Relaxed point defects in Sr10As2Se7 (P21/c)

Each is one defect in a periodic cell, named by the atoms that it adds and removes. Nearby atoms may have rearranged, and its site needn't be the most stable one. Unless it was free, the lattice is the bulk crystal's, which may come from another functional.

One Se vacancy (As16Se55Sr80), relaxed in r2SCAN:
151
Lattice="5.1672 0 8.4747 20.575 0 8.4712 0 37.1712 0" pbc="T T T"
Sr 0.004 -0.002 0.002
As 2.16 9.342 2.956
Sr 2.573 20.463 3.077
Sr 2.579 35.292 3.084
Se 3.828 32.44 3.446
Sr 3.934 5.661 3.45
Sr 3.893 12.912 3.521
Se 3.849 23.292 3.471
Se 5.145 15.76 3.839
Sr 5.128 26.015 3.801
Se 5.154 2.834 3.87
Sr 5.112 29.74 3.882
Sr 6.441 -0.001 4.238
Sr 6.431 18.585 4.235
Sr 7.767 7.441 4.593
Se 7.718 21.416 4.629
Se 7.73 34.348 4.616
Sr 7.729 11.145 4.676
Sr 8.968 24.26 4.949
Se 9.045 4.731 5.031
Se 9.014 13.874 5
Sr 8.943 31.517 5.033
Sr 10.304 1.878 5.391
Sr 10.289 16.704 5.393
As 10.701 27.839 5.515
Sr 3.601 9.269 5.692
Sr 11.286 9.284 5.688
Se 3.87 19.539 5.778
Se 11.574 19.537 5.776
Se 3.885 36.209 5.781
Se 11.588 36.208 5.779
Se 12.841 6.645 6.151
As 5.109 11.867 6.151
As 12.817 11.856 6.153
Sr 5.159 22.357 6.166
Sr 12.863 22.356 6.164
Sr 5.2 33.332 6.173
Sr 12.904 33.332 6.171
Sr 14.145 3.773 6.542
Sr 6.403 14.747 6.537
Sr 14.108 14.747 6.537
Sr 6.46 3.752 6.552
Se 6.465 25.232 6.557
Se 14.169 25.231 6.555
As 6.491 30.438 6.558
As 14.195 30.438 6.556
Se 7.735 0.951 6.936
Se 15.437 0.953 6.932
Se 7.719 17.624 6.93
Se 15.423 17.624 6.929
Sr 8.025 27.867 7.024
Sr 15.729 27.867 7.022
As 8.606 9.217 7.199
As 16.304 9.249 7.188
Sr 9.007 20.464 7.318
Sr 16.711 20.464 7.316
Sr 9.019 35.291 7.318
Sr 16.72 35.293 7.314
Sr 18.044 5.688 7.75
Sr 10.368 12.936 7.679
Sr 18.068 12.936 7.672
Se 10.255 23.321 7.68
Se 17.959 23.321 7.678
Se 10.293 32.468 7.711
Se 17.996 32.469 7.708
Sr 10.332 5.686 7.759
Sr 11.568 29.743 8.039
Sr 19.272 29.744 8.037
Se 11.587 2.832 8.08
Se 19.299 2.839 8.071
Se 11.579 15.763 8.096
Se 19.281 15.765 8.093
Sr 11.543 26.019 8.117
Sr 19.247 26.019 8.115
Sr 12.875 0.001 8.474
Sr 12.867 18.585 8.472
Sr 20.571 18.585 8.47
Sr 6.483 11.146 8.82
Sr 14.196 11.152 8.828
Se 14.156 21.411 8.85
Sr 6.474 7.442 8.919
Sr 14.177 7.431 8.906
Se 6.452 21.412 8.851
Se 6.459 34.343 8.87
Se 14.162 34.344 8.868
Se 7.752 4.709 9.246
Se 15.465 4.711 9.231
Sr 7.709 31.493 9.19
Sr 15.412 31.493 9.188
Se 7.775 13.849 9.264
Se 15.479 13.853 9.265
Sr 7.666 24.236 9.269
Sr 15.37 24.236 9.267
Sr 9.033 1.881 9.638
Sr 16.734 1.882 9.63
Sr 9.023 16.706 9.627
Sr 16.727 16.707 9.626
As 9.432 27.93 9.753
As 17.137 27.931 9.751
Sr 10.011 9.299 9.944
Sr 17.729 9.298 9.908
Se 10.311 19.552 10.014
Se 18.015 19.552 10.013
Se 10.314 36.223 10.018
Se 18.018 36.224 10.014
As 11.551 6.724 10.405
As 19.263 6.72 10.381
Se 11.569 11.936 10.392
Se 19.27 11.94 10.385
Sr 11.627 22.424 10.407
Sr 19.331 22.424 10.406
Sr 11.604 33.4 10.406
Sr 19.307 33.401 10.403
Sr 12.849 3.84 10.775
Sr 20.551 3.838 10.776
Sr 12.872 14.812 10.782
Sr 20.575 14.813 10.776
As 12.921 25.323 10.793
As 20.625 25.322 10.791
Se 12.906 30.529 10.795
Se 20.61 30.529 10.793
Se 14.163 0.966 11.169
Se 21.868 0.964 11.167
Se 14.16 17.635 11.168
Se 21.864 17.636 11.165
Sr 14.461 27.891 11.261
Sr 22.165 27.891 11.259
As 15.048 9.324 11.433
Sr 15.444 20.463 11.551
Sr 15.45 35.293 11.556
Sr 16.805 5.658 11.912
Se 16.72 23.292 11.944
Se 16.699 32.44 11.918
Sr 16.768 12.908 11.995
Se 18.021 2.826 12.332
Se 18.016 15.758 12.314
Sr 17.999 26.015 12.274
Sr 17.983 29.741 12.355
Sr 19.311 0.001 12.71
Sr 19.302 18.585 12.708
Sr 20.644 7.435 13.067
Sr 20.613 11.156 13.144
Se 20.589 21.415 13.102
Se 20.6 34.348 13.088
Sr 21.839 24.26 13.422
Se 21.93 4.731 13.504
Se 21.884 13.885 13.472
Sr 21.814 31.517 13.506
Sr 23.171 1.878 13.865
Sr 23.161 16.708 13.866
As 23.572 27.839 13.988
